Relaxed point defects in Cd2TiO4 (Fd-3m)

Each is one defect in a periodic cell, named by the atoms that it adds and removes. Nearby atoms may have rearranged, and its site needn't be the most stable one. Unless it was free, the lattice is the bulk crystal's, which may come from another functional.

One interstitial Ti atom (Cd24O48Ti13, charge +4), relaxed in r2SCAN:
85
Lattice="8.991 4.4955 -4.4955 4.4955 -8.991 -4.4955 -4.4955 -4.4955 -8.991" pbc="T T T"
O 6.773 -6.805 -15.889
Cd 9.043 -6.768 -15.669
Cd 6.737 -4.485 -15.684
O 6.81 -9.027 -13.614
O 4.491 -6.712 -13.59
O 2.221 -8.996 -13.462
Cd 4.514 -8.988 -13.517
Cd 6.746 -6.757 -13.543
Cd 2.35 -11.239 -13.376
O 6.71 -4.5 -13.372
O 4.567 -2.387 -13.424
O 8.997 -6.757 -13.343
Cd 4.483 -0.137 -13.35
Ti 1.139 -7.933 -12.4
Ti 5.628 -3.416 -12.342
O 0.054 -9.019 -11.387
O 2.162 -6.813 -11.35
Cd 4.42 -6.762 -11.326
Cd 11.169 -4.607 -11.274
O 4.568 -4.513 -11.28
O 8.979 -4.399 -11.309
O 6.667 -2.327 -11.287
O 4.499 -9.015 -11.176
O -0.075 -4.492 -11.25
Cd 2.256 -4.494 -11.241
Cd 0.086 -2.234 -11.181
O 2.357 -2.194 -11.22
O 4.483 -0.021 -11.152
O 2.332 -11.153 -11.115
O 6.72 -6.645 -10.808
Ti -1.16 -5.551 -10.165
Ti 7.915 -5.341 -10.193
Ti 3.414 -10.059 -10.087
Ti 3.399 -1.117 -10.143
Cd 0.007 -8.94 -9.106
Cd 2.17 -6.736 -9.092
O -0.101 -6.628 -9.105
O -2.219 -4.486 -9.064
O 4.441 -2.155 -9.06
O 2.329 -8.976 -9.043
O 8.572 -6.626 -8.994
O 6.786 -4.519 -9.038
O 11.166 -4.482 -8.984
Cd 4.472 -4.425 -9.045
O 9.096 -2.335 -9.014
Cd 6.761 -2.183 -8.995
Cd 8.935 0.02 -8.976
Ti 6.639 -7.28 -8.889
O 2.212 -4.496 -8.949
O 0.113 -2.299 -8.926
O 6.66 0.093 -8.936
O 4.746 -6.907 -8.788
Ti 1.152 -3.415 -7.885
Ti 10.149 -3.367 -7.907
Ti 5.581 1.116 -7.853
O 6.569 -6.888 -6.993
Ti 4.677 -7.267 -6.887
Cd 2.264 -0.172 -6.916
Cd -0.009 -6.672 -6.818
O 2.722 -6.653 -6.798
O 0.104 -4.46 -6.793
O 9.08 -4.461 -6.849
O 2.239 -2.435 -6.796
Cd 4.536 -2.242 -6.78
O 4.52 0.057 -6.783
O 4.462 -8.991 -6.667
O 4.515 -4.572 -6.747
Cd -2.208 -4.493 -6.738
Cd 6.828 -4.421 -6.727
O 6.825 -2.157 -6.701
O 8.957 -0.083 -6.698
O 6.633 2.135 -6.732
Cd 8.978 2.193 -6.722
Ti 3.348 -5.369 -5.582
Ti 7.911 -1.127 -5.634
O 4.556 -6.662 -4.954
O 2.375 -0.005 -4.615
O 2.22 -4.499 -4.489
O 4.544 -2.454 -4.493
Cd 2.217 -2.238 -4.47
O -0.065 -2.141 -4.516
Cd 4.667 -0.189 -4.518
O 6.865 -0.061 -4.542
Cd 6.747 2.21 -4.485
O 2.295 -2.161 -2.19

One interstitial Ti atom (Cd24O48Ti13, charge +3, atomic moments summing to 0.9 μB), loosely relaxed in r2SCAN:
85
Lattice="8.991 4.4955 -4.4955 4.4955 -8.991 -4.4955 -4.4955 -4.4955 -8.991" pbc="T T T"
O 6.765 -6.8 -15.881
Cd 6.734 -4.478 -15.687
O 6.813 -9.033 -13.606
O 4.486 -6.703 -13.592
O 2.221 -8.978 -13.453
Cd 4.514 -8.989 -13.503
Cd 6.751 -6.759 -13.538
Cd 2.334 -11.241 -13.413
O 9.007 -6.768 -13.372
O 6.71 -4.497 -13.383
O 4.57 -2.375 -13.424
Cd 4.48 -0.113 -13.367
Ti 1.137 -7.92 -12.399
Ti 5.638 -3.404 -12.35
O 0.053 -9.001 -11.378
O 2.171 -6.808 -11.348
Cd 4.436 -6.75 -11.318
Cd 11.176 -4.59 -11.269
O 4.568 -4.486 -11.293
O 8.976 -4.428 -11.297
O 6.685 -2.323 -11.291
Cd 0.049 -11.255 -11.213
O 4.49 -9.018 -11.183
O -0.065 -4.501 -11.237
Cd 2.255 -4.494 -11.245
Cd 0.081 -2.231 -11.188
O 2.358 -2.191 -11.212
O 4.478 -0.028 -11.156
O 2.33 -11.16 -11.138
O 6.726 -6.68 -10.863
Ti -1.148 -5.561 -10.161
Ti 7.93 -5.427 -10.198
Ti 3.411 -10.069 -10.102
Ti 3.404 -1.12 -10.136
Cd 0.012 -8.951 -9.095
O 2.326 -8.992 -9.058
Cd 2.192 -6.737 -9.083
O -0.088 -6.639 -9.1
O -2.203 -4.502 -9.061
O 4.453 -2.167 -9.056
O 8.63 -6.666 -8.991
O 6.796 -4.584 -9.044
O 2.205 -4.478 -8.952
O 11.149 -4.486 -8.963
Cd 4.472 -4.429 -9.043
O 9.092 -2.326 -9.005
Cd 6.769 -2.216 -9.007
Cd 8.941 0.023 -8.977
O 0.107 -2.3 -8.926
O 6.671 0.078 -8.949
Ti 6.577 -7.265 -8.817
O 4.679 -6.816 -8.835
Ti 1.152 -3.405 -7.879
Ti 10.14 -3.368 -7.897
Ti 5.598 1.117 -7.872
Ti 4.711 -7.246 -6.935
O 6.609 -6.801 -6.921
Cd 2.276 -0.128 -6.891
Cd 0.023 -6.686 -6.809
O 2.64 -6.673 -6.776
O 0.106 -4.46 -6.795
O 9.079 -4.445 -6.828
O 2.239 -2.407 -6.806
Cd 4.527 -2.265 -6.772
O 4.548 0.047 -6.813
O 4.442 -8.99 -6.655
O 4.491 -4.632 -6.724
Cd -2.205 -4.496 -6.748
Cd 6.818 -4.42 -6.723
O 6.821 -2.163 -6.712
O 8.948 -0.071 -6.693
O 6.637 2.14 -6.746
Cd 8.984 2.22 -6.732
Ti 3.324 -5.436 -5.556
Ti 7.903 -1.125 -5.636
O 4.529 -6.687 -4.874
O 2.373 -0.005 -4.614
O 2.223 -4.488 -4.486
O 4.557 -2.422 -4.491
Cd 2.223 -2.225 -4.476
O -0.066 -2.149 -4.529
Cd 4.644 -0.143 -4.53
O 6.856 -0.061 -4.547
Cd 6.746 2.214 -4.49
O 2.3 -2.166 -2.19

O in place of one Cd atom (Cd23O49Ti12, charge -2), loosely relaxed in r2SCAN:
84
Lattice="8.991 4.4955 -4.4955 4.4955 -8.991 -4.4955 -4.4955 -4.4955 -8.991" pbc="T T T"
Cd 8.931 -6.857 -15.843
Cd 4.517 -11.209 -15.735
O 6.644 -6.715 -15.686
Cd 2.117 -11.38 -13.567
O 6.741 -9.057 -13.512
O 9.076 -6.802 -13.456
O 4.449 -6.678 -13.547
O 2.162 -8.977 -13.408
Cd 4.432 -9.032 -13.427
Cd 6.79 -6.77 -13.426
O 6.773 -4.506 -13.393
O 4.682 -2.547 -13.414
Ti 1.108 -7.907 -12.355
Ti 5.694 -3.468 -12.312
Cd 6.623 -0.078 -11.371
O 0.061 -8.97 -11.292
O 2.186 -6.831 -11.311
Cd 4.512 -6.761 -11.257
O 6.73 -2.341 -11.261
O 2.294 -11.217 -11.216
O 4.446 -9.056 -11.162
Cd -2.243 -8.95 -11.214
O 9.046 -4.552 -11.166
O -0.017 -4.544 -11.206
Cd 2.26 -4.505 -11.205
O 4.555 -4.493 -11.249
Cd 9.021 -2.253 -11.192
O 2.296 -2.199 -11.183
O 6.875 -6.661 -11.125
O 4.406 -0.077 -10.99
Ti 3.353 -10.152 -10.152
Ti -1.062 -5.634 -10.132
Ti 7.972 -5.59 -10.093
Ti 3.336 -1.143 -10.071
O 12.112 -4.721 -9.168
O 2.322 -9.059 -9.095
O -2.062 -4.599 -9.09
Cd 0.052 -9.02 -8.992
O 4.557 -6.769 -8.991
O -0.022 -6.713 -9.043
Cd 2.26 -6.747 -8.999
O 9.051 -6.654 -9.043
Cd 4.515 -4.504 -8.981
O 6.876 -4.545 -9.041
O 4.407 -2.226 -9.003
Cd 6.676 -2.21 -8.982
O 6.653 0.076 -8.988
O 2.166 -4.439 -8.913
O 0.013 -2.33 -8.931
O 8.919 -2.157 -8.874
O 10.876 -4.087 -8.823
Ti 5.699 -7.831 -7.977
Ti 1.074 -3.384 -7.863
Ti 5.641 1.132 -7.89
Ti 9.914 -3.151 -7.678
O 4.689 -8.922 -7.052
Cd 2.427 -8.989 -6.804
O 6.726 -6.774 -6.844
O 0.019 -4.44 -6.804
O 2.151 -2.316 -6.806
Cd 2.269 -0.003 -6.761
O 4.578 0.051 -6.82
O 6.741 2.158 -6.847
O 2.305 -6.706 -6.707
O 4.414 -4.527 -6.705
Cd 6.695 -4.491 -6.713
O 8.963 -4.398 -6.696
Cd 4.478 -2.243 -6.716
O 6.812 -2.166 -6.65
O 8.923 -0.038 -6.661
Ti 3.326 -5.587 -5.625
Ti 7.877 -1.097 -5.595
O 4.405 -6.51 -4.563
O 2.248 -4.531 -4.553
Cd -0.07 -4.394 -4.491
O -0.07 -2.152 -4.542
Cd 2.231 -2.232 -4.498
O 6.805 -0.069 -4.514
Cd 4.545 0.015 -4.51
O 2.291 0.065 -4.518
Cd 6.906 2.197 -4.48
O 4.553 -2.327 -4.432
O 2.35 -2.199 -2.219
Cd 0.088 -2.114 -2.109

O in place of one Cd atom (Cd23O49Ti12, charge -4), loosely relaxed in r2SCAN:
84
Lattice="8.991 4.4955 -4.4955 4.4955 -8.991 -4.4955 -4.4955 -4.4955 -8.991" pbc="T T T"
Cd 8.885 -6.971 -15.984
O 6.622 -6.79 -15.786
Cd 2.022 -11.474 -13.61
O 4.436 -6.678 -13.57
O 2.167 -9.027 -13.472
Cd 6.773 -6.816 -13.519
Cd 9.071 -4.621 -13.496
O 6.597 -9.066 -13.399
Cd 4.37 -9.034 -13.436
O 9.046 -6.83 -13.441
O 6.727 -4.518 -13.446
O 4.592 -2.502 -13.403
O 0.647 -12.88 -12.882
Ti 1.089 -8.002 -12.4
Ti 5.668 -3.464 -12.375
Cd 6.527 -0.103 -11.463
O 2.161 -6.899 -11.37
O 0.105 -4.589 -11.396
O 0.053 -9.006 -11.284
Cd 4.504 -6.777 -11.3
Cd 2.309 -4.531 -11.294
O 4.566 -4.515 -11.299
O 6.693 -2.37 -11.294
O 6.836 -6.674 -11.178
O 8.972 -4.562 -11.177
O 2.265 -2.246 -11.172
O 4.434 -9.015 -11.126
O 2.358 -11.113 -11.04
O 4.271 -0.147 -10.571
Ti -0.828 -5.772 -10.266
Ti 7.918 -5.611 -10.124
Ti 3.378 -10.1 -10.03
Ti 3.201 -1.253 -9.877
O -1.465 -4.655 -9.166
O 0.089 -6.887 -9.077
O 8.988 -6.672 -9.069
O 6.837 -4.553 -9.073
Cd 2.305 -6.786 -9.011
O 4.576 -6.785 -9.004
O 2.073 -4.463 -8.962
Cd 4.486 -4.528 -9.043
O -0.045 -2.296 -8.962
Cd 6.691 -2.222 -9.012
O 6.649 0.055 -8.953
Cd 8.869 0.081 -9
O 2.34 -9.045 -8.923
O 10.985 -4.397 -8.907
O 4.42 -2.319 -8.94
O 8.975 -2.269 -8.936
Ti 5.66 -7.848 -7.934
Ti 0.95 -3.427 -7.912
Ti 10.011 -3.348 -7.852
Ti 5.641 1.148 -7.891
O 4.618 -8.884 -6.963
O 6.708 -6.771 -6.872
O 2.066 -2.376 -6.87
O 4.539 0.057 -6.855
Cd -0.016 -6.749 -6.782
O -0.054 -4.464 -6.776
Cd 6.701 -4.487 -6.757
O 4.425 -4.433 -6.839
O 8.985 -4.445 -6.776
O 6.699 2.198 -6.793
O 2.263 -6.651 -6.723
Cd 4.46 -2.221 -6.716
O 6.802 -2.158 -6.683
Cd 2.21 -0.017 -6.71
O 8.939 -0.028 -6.692
Cd 2.396 -8.898 -6.594
Ti 3.207 -5.353 -5.749
Ti 7.895 -1.094 -5.647
O 4.296 -6.031 -4.646
O 2.112 -4.397 -4.575
Cd 4.597 0.032 -4.606
O 6.855 -0.012 -4.599
Cd 2.217 -2.187 -4.488
O 2.276 0.073 -4.477
O 4.544 -2.375 -4.449
O -0.046 -2.149 -4.438
Cd 6.885 2.403 -4.422
Cd 2.261 -4.515 -2.293
Cd 4.484 2.206 -2.254
O 2.344 -2.23 -2.206
Cd 0.092 -2.111 -2.102

O in place of one Cd atom (Cd23O49Ti12, charge -1, atomic moments summing to 0.9 μB), loosely relaxed in r2SCAN:
84
Lattice="8.991 4.4955 -4.4955 4.4955 -8.991 -4.4955 -4.4955 -4.4955 -8.991" pbc="T T T"
Cd 8.972 -6.833 -15.817
O 6.647 -6.718 -15.711
Cd 2.103 -11.387 -13.58
O 4.465 -6.704 -13.559
O 6.755 -9.055 -13.523
Cd 4.444 -9.038 -13.452
O 2.169 -8.997 -13.435
Cd 6.791 -6.757 -13.429
O 9.088 -6.797 -13.434
O 6.728 -4.473 -13.411
O 4.625 -2.423 -13.382
Ti 1.117 -7.916 -12.381
Ti 5.663 -3.419 -12.329
Cd 6.642 -0.076 -11.373
O 0.062 -8.978 -11.31
O 2.199 -6.844 -11.335
Cd 4.524 -6.763 -11.258
O 4.567 -4.481 -11.269
O 6.731 -2.342 -11.257
O 2.306 -11.231 -11.234
O 4.456 -9.063 -11.18
O -0.007 -4.551 -11.219
Cd 2.269 -4.53 -11.225
O 9.036 -4.544 -11.165
Cd 0.024 -2.25 -11.233
O 2.312 -2.227 -11.171
O 6.877 -6.672 -11.137
O 4.416 -0.08 -11.011
Ti 3.366 -10.163 -10.174
Ti -1.055 -5.636 -10.137
Ti 7.96 -5.595 -10.101
Ti 3.346 -1.153 -10.06
O 2.303 -9.057 -9.163
O 11.017 -3.946 -9.244
O -2.073 -4.609 -9.105
O 6.871 -4.545 -9.053
Cd 0.018 -9 -9.004
O 4.559 -6.789 -8.98
O -0.02 -6.715 -9.046
Cd 2.253 -6.736 -9.03
O 9.088 -6.618 -9.043
Cd 4.515 -4.509 -8.987
O 4.428 -2.22 -9.007
Cd 6.713 -2.218 -8.981
O 6.664 0.08 -8.961
O 2.172 -4.433 -8.927
O 0.013 -2.331 -8.938
O 8.986 -2.212 -8.832
O 11.542 -4.624 -8.18
Ti 5.672 -7.843 -7.94
Ti 1.082 -3.384 -7.872
Ti 5.658 1.147 -7.869
Ti 10.013 -3.223 -7.71
Cd 2.429 -9.014 -6.931
O 4.644 -8.893 -6.93
O 6.734 -6.775 -6.859
O 0.024 -4.437 -6.796
O 9.008 -4.401 -6.765
O 2.161 -2.313 -6.818
Cd 2.27 -0.005 -6.754
O 4.589 0.068 -6.815
O 6.751 2.204 -6.788
Cd 0.031 -6.736 -6.71
O 2.303 -6.697 -6.74
O 4.425 -4.541 -6.706
Cd 6.711 -4.497 -6.736
Cd 4.488 -2.249 -6.722
O 6.814 -2.184 -6.669
O 8.924 -0.021 -6.659
Ti 3.331 -5.6 -5.637
Ti 7.892 -1.124 -5.614
O 4.366 -6.588 -4.572
O 2.25 -4.543 -4.565
Cd -0.056 -4.407 -4.488
Cd 2.238 -2.242 -4.515
O -0.073 -2.143 -4.528
O 6.814 -0.101 -4.536
Cd 4.534 0.014 -4.51
O 2.263 0.064 -4.487
Cd 6.904 2.158 -4.498
O 4.558 -2.33 -4.443
Cd 2.256 -4.457 -2.245
O 2.367 -2.201 -2.232
Cd 0.123 -2.124 -2.116

O in place of one Cd atom (Cd23O49Ti12, charge -3, atomic moments summing to 0.9 μB), loosely relaxed in r2SCAN:
84
Lattice="8.991 4.4955 -4.4955 4.4955 -8.991 -4.4955 -4.4955 -4.4955 -8.991" pbc="T T T"
Cd 8.925 -6.948 -15.954
O 6.659 -6.793 -15.789
Cd 2.063 -11.387 -13.571
O 4.441 -6.679 -13.564
O 2.16 -9.005 -13.461
Cd 4.391 -9.022 -13.452
Cd 6.778 -6.802 -13.514
Cd 9.05 -4.593 -13.5
O 6.636 -9.069 -13.423
O 9.062 -6.827 -13.442
O 6.729 -4.507 -13.44
O 4.577 -2.521 -13.41
Ti 1.099 -7.951 -12.389
Ti 5.659 -3.456 -12.366
O 2.181 -6.868 -11.353
O 0.061 -8.982 -11.299
Cd 4.511 -6.77 -11.283
O 0.066 -4.585 -11.334
Cd 2.295 -4.522 -11.278
O 4.564 -4.502 -11.28
O 6.686 -2.347 -11.287
Cd 6.571 -0.08 -11.349
Cd 6.712 -8.997 -11.209
O 6.837 -6.676 -11.179
O 8.971 -4.56 -11.18
O 2.264 -2.232 -11.156
O 2.287 -11.157 -11.131
O 4.414 -9.039 -11.142
O 4.262 -0.074 -10.737
Ti -0.92 -5.732 -10.233
Ti 3.341 -10.128 -10.086
Ti 7.916 -5.613 -10.121
Ti 3.239 -1.2 -9.941
O 0.052 -6.83 -9.083
O 8.983 -6.671 -9.06
O -1.667 -4.631 -9.146
O 6.831 -4.556 -9.065
O 2.325 -9.061 -8.983
Cd 2.288 -6.78 -9.013
O 4.567 -6.776 -8.992
Cd 4.481 -4.508 -9.015
O 4.422 -2.265 -8.969
Cd 6.713 -2.238 -8.997
O 6.653 0.057 -8.963
Cd 8.899 0.055 -8.992
O 2.105 -4.447 -8.944
O 11.03 -4.398 -8.908
O -0.029 -2.303 -8.945
O 9 -2.276 -8.934
O -3.743 -4.098 -8.545
Ti 5.649 -7.846 -7.927
Ti 0.997 -3.405 -7.891
Ti 10.046 -3.356 -7.853
Ti 5.641 1.146 -7.879
O 4.591 -8.901 -6.99
O 6.692 -6.776 -6.838
Cd -0.02 -6.747 -6.779
O -0.031 -4.45 -6.786
O 4.424 -4.467 -6.778
Cd 6.715 -4.488 -6.756
O 9.003 -4.443 -6.777
O 2.101 -2.346 -6.847
O 4.546 0.062 -6.843
O 6.702 2.201 -6.792
O 2.263 -6.655 -6.724
Cd 4.468 -2.225 -6.72
O 6.803 -2.163 -6.678
O 8.936 -0.032 -6.694
Cd 2.373 -8.917 -6.622
Ti 3.244 -5.436 -5.704
Ti 7.891 -1.094 -5.637
O 4.294 -6.228 -4.59
O 2.161 -4.431 -4.58
Cd 4.576 0.029 -4.575
O 6.839 -0.022 -4.586
O -0.082 -2.165 -4.498
Cd 2.203 -2.195 -4.499
O 2.261 0.074 -4.473
O 4.542 -2.347 -4.443
Cd 6.875 2.388 -4.423
Cd 2.26 -4.516 -2.282
O 2.331 -2.23 -2.22
Cd 4.477 2.213 -2.249
Cd 0.072 -2.125 -2.119

O in place of one Ti atom (Cd24O49Ti11, charge +2, atomic moments summing to 1.8 μB), loosely relaxed in r2SCAN:
84
Lattice="8.991 4.4955 -4.4955 4.4955 -8.991 -4.4955 -4.4955 -4.4955 -8.991" pbc="T T T"
O 6.67 -6.807 -15.799
Cd 8.979 -6.736 -15.719
Cd 6.744 -4.503 -15.734
O 6.823 -9.04 -13.595
Cd 4.54 -8.949 -13.604
O 4.453 -6.658 -13.597
Cd 2.255 -11.237 -13.54
Cd 6.759 -6.754 -13.488
O 9.091 -6.756 -13.461
O 2.245 -8.976 -13.4
O 6.655 -4.451 -13.444
Cd 8.879 -4.452 -13.45
O 4.56 -2.298 -13.391
Ti 5.606 -3.385 -12.353
Ti 1.188 -7.896 -12.317
O 4.588 -8.847 -11.467
O 0.09 -8.955 -11.256
O 2.217 -6.786 -11.274
Cd 4.519 -6.671 -11.266
O 4.531 -4.441 -11.277
O 6.692 -2.363 -11.286
Cd 6.745 -0.1 -11.252
O 6.821 -6.653 -11.199
O -0.075 -4.562 -11.179
Cd 2.229 -4.476 -11.233
O 8.908 -4.546 -11.176
Cd 11.23 -4.473 -11.176
O 2.309 -2.176 -11.179
O 4.483 -0.023 -11.187
O 2.599 -11.184 -10.924
O 3.402 -10.453 -10.121
Ti -1.164 -5.597 -10.124
Ti 7.866 -5.621 -10.097
Ti 3.4 -1.124 -10.138
O 8.94 -6.706 -9.057
O 4.521 -6.835 -8.966
O -0.128 -6.655 -9.049
Cd 2.218 -6.648 -8.954
O 6.778 -4.577 -9.039
O -2.198 -4.51 -9.031
Cd 4.477 -4.496 -8.967
Cd 6.735 -2.277 -8.983
O 4.432 -2.188 -9.048
Cd 8.997 -0.091 -8.99
O 6.703 0.05 -8.955
O 2.036 -8.847 -8.891
O 2.159 -4.392 -8.91
O 11.189 -4.45 -8.911
O 9.044 -2.359 -8.929
O 0.027 -2.263 -8.904
Ti 5.594 -7.911 -7.916
Ti 10.117 -3.391 -7.86
Ti 5.661 1.146 -7.9
Ti 1.099 -3.336 -7.829
O 4.546 -8.981 -6.833
O 6.654 -6.846 -6.849
O 9.028 -4.473 -6.807
O 0.047 -4.441 -6.788
O 2.177 -2.301 -6.753
Cd 2.329 0.018 -6.77
O 4.599 0.077 -6.828
O 6.731 2.189 -6.827
Cd 0.026 -6.753 -6.738
O 4.431 -4.543 -6.664
Cd 6.718 -4.521 -6.747
Cd 4.513 -2.237 -6.736
O 6.811 -2.2 -6.686
O 8.927 -0.021 -6.727
Cd 8.991 2.241 -6.699
O 2.328 -6.63 -6.614
Ti 3.389 -5.588 -5.57
Ti 7.857 -1.102 -5.649
O -0.291 -2.183 -4.817
O 6.813 -0.059 -4.556
Cd 4.49 -8.977 -4.506
O 4.479 -6.661 -4.5
O 2.284 -4.51 -4.531
Cd 2.33 -2.255 -4.481
O 2.175 0.001 -4.471
Cd 4.514 -0.018 -4.506
Cd 6.742 2.238 -4.497
O 4.626 -2.343 -4.405
Cd 4.478 2.22 -2.264
O 2.269 -2.182 -2.211

O in place of one Ti atom (Cd24O49Ti11, charge -2), loosely relaxed in r2SCAN:
84
Lattice="8.991 4.4955 -4.4955 4.4955 -8.991 -4.4955 -4.4955 -4.4955 -8.991" pbc="T T T"
O 6.632 -6.778 -15.787
Cd 8.865 -6.739 -15.736
O 6.899 -9.05 -13.671
O 4.397 -6.621 -13.603
Cd 4.521 -8.979 -13.513
Cd 6.659 -6.769 -13.453
Cd 8.88 -4.496 -13.497
Cd 2.298 -11.172 -13.409
O 2.145 -8.921 -13.445
O 8.94 -6.82 -13.408
O 6.641 -4.44 -13.45
O 4.549 -2.3 -13.43
Ti 5.618 -3.364 -12.37
Ti 1.102 -7.885 -12.341
O 4.711 -8.807 -11.428
O -0.045 -8.895 -11.337
O 2.143 -6.78 -11.3
O 4.563 -4.437 -11.301
O 6.696 -2.293 -11.34
Cd 4.514 -6.724 -11.245
O 6.897 -6.56 -11.173
O -0.037 -4.538 -11.169
Cd 2.252 -4.492 -11.239
O 8.98 -4.493 -11.176
Cd -0.006 -2.252 -11.231
O 2.305 -2.199 -11.216
O 4.479 -0.067 -11.245
O 2.084 -11.004 -11.019
Ti 3.417 -1.138 -10.182
Ti 7.915 -5.552 -10.101
Ti -1.054 -5.571 -10.034
O 2.604 -10.552 -9.687
O 2.104 -9.226 -9.272
O 4.455 -2.212 -9.089
Cd 2.294 -6.798 -9.049
O 0.024 -6.688 -9.015
O 8.95 -6.645 -9.025
O -2.145 -4.482 -8.977
Cd 4.494 -4.5 -8.99
O 6.804 -4.518 -9.039
Cd 6.739 -2.236 -9.022
Cd 9.021 -0.033 -8.984
O 4.556 -6.787 -8.903
O 2.185 -4.446 -8.931
O 11.191 -4.39 -8.947
O 0.063 -2.333 -8.944
O 9.043 -2.302 -8.94
O 6.646 0.04 -8.943
Ti 5.635 -7.876 -7.877
Ti 1.141 -3.359 -7.855
Ti 10.111 -3.364 -7.875
Ti 5.617 1.174 -7.916
Cd 2.277 -9.037 -6.857
O 4.553 -8.911 -6.802
O 2.349 -6.759 -6.758
O 6.677 -6.804 -6.784
O 0.06 -4.44 -6.824
O 9.055 -4.434 -6.805
O 2.263 -2.341 -6.845
Cd 4.506 -2.237 -6.773
Cd 2.296 0.012 -6.755
O 4.57 0.088 -6.83
O 6.646 2.207 -6.786
Cd 0.043 -6.714 -6.742
O 4.456 -4.564 -6.702
Cd 6.744 -4.499 -6.742
Cd -2.221 -4.393 -6.696
O 6.769 -2.209 -6.722
Cd 9.02 2.239 -6.705
O 8.908 -0.111 -6.633
Ti 3.441 -5.699 -5.667
Ti 7.802 -1.114 -5.628
O 4.519 -6.718 -4.554
O 2.412 -4.715 -4.592
Cd 2.349 -2.26 -4.479
Cd 4.506 0.032 -4.506
O 6.77 -0.016 -4.538
Cd 6.738 2.286 -4.508
O 4.577 -2.293 -4.447
O 2.262 0.107 -4.399
O 0.298 -2.468 -4.272
Cd 2.179 -4.441 -2.3
O 2.412 -2.15 -2.028
Cd 0.046 0.001 -0.034

O in place of one Ti atom (Cd24O49Ti11, charge -4), loosely relaxed in r2SCAN:
84
Lattice="8.991 4.4955 -4.4955 4.4955 -8.991 -4.4955 -4.4955 -4.4955 -8.991" pbc="T T T"
O 6.698 -6.752 -15.786
Cd 8.989 -6.736 -15.711
O 6.815 -9.075 -13.691
Cd 2.216 -11.276 -13.633
O 4.377 -6.667 -13.607
O 2.161 -8.905 -13.476
Cd 6.595 -6.789 -13.483
Cd 8.804 -4.506 -13.451
O 6.583 -4.423 -13.463
Cd 4.459 -9.084 -13.387
O 8.78 -6.782 -13.4
O 4.569 -2.281 -13.443
Ti 1.119 -7.895 -12.369
Ti 5.6 -3.352 -12.37
O 2.05 -11.421 -11.587
O 0.016 -8.903 -11.328
Cd 6.93 -8.885 -11.315
O 4.834 -8.788 -11.342
O 2.184 -6.85 -11.282
O -0.024 -4.548 -11.272
O 4.545 -4.423 -11.303
O 6.699 -2.296 -11.331
Cd 4.536 -6.709 -11.242
Cd 2.23 -4.562 -11.218
O 2.301 -2.268 -11.179
Cd 0.003 -2.247 -11.236
O 4.408 -0.156 -11.235
O 6.855 -6.48 -11.15
Cd 11.247 -4.483 -11.07
O 8.915 -4.45 -11.088
Ti -1.015 -5.661 -10.162
Ti 3.38 -1.165 -10.154
Ti 7.879 -5.523 -10.043
O -2.137 -4.674 -9.16
O 2.288 -10.639 -9.071
O 0.034 -6.728 -9.051
O 4.472 -2.214 -9.083
Cd 2.304 -6.921 -9.044
O 8.94 -6.6 -8.983
Cd -4.413 -4.465 -8.97
Cd 4.481 -4.492 -8.978
O 6.775 -4.457 -9.006
O 0.11 -2.381 -9.003
Cd 6.746 -2.164 -9.018
O 6.688 0.107 -8.968
O 4.548 -6.787 -8.901
O 2.197 -4.505 -8.943
O 9.067 -2.278 -8.912
O 11.193 -4.399 -8.822
O 1.992 -9.243 -8.75
Ti 5.816 1.476 -8.084
Ti 5.632 -7.889 -7.89
Ti 1.159 -3.387 -7.884
Ti 10.112 -3.329 -7.81
O 6.686 -6.762 -6.854
O 2.28 -2.347 -6.906
O 4.634 0.179 -6.874
O 4.592 -8.895 -6.768
Cd 0.033 -6.712 -6.761
O 2.305 -6.713 -6.784
Cd -2.195 -4.482 -6.797
O 0.119 -4.484 -6.846
O 9.057 -4.405 -6.751
Cd 4.534 -2.124 -6.798
O 4.478 -4.488 -6.713
Cd 6.757 -4.438 -6.735
O 6.795 -2.163 -6.738
O 8.934 -0.098 -6.635
O 6.658 2.224 -6.574
Ti 3.388 -5.624 -5.727
Ti 7.83 -1.098 -5.634
O 4.354 -6.721 -4.685
O 2.388 -4.644 -4.609
Cd 2.371 -2.215 -4.554
Cd 4.551 0.089 -4.613
Cd 0.028 -4.476 -4.529
O 4.61 -2.281 -4.459
O 6.817 -0.054 -4.496
O 2.282 0.13 -4.396
Cd 6.77 2.258 -4.407
O 0.332 -2.425 -4.305
Cd 2.212 -4.464 -2.344
Cd 0.007 -2.221 -2.254
O 2.437 -2.24 -2.147
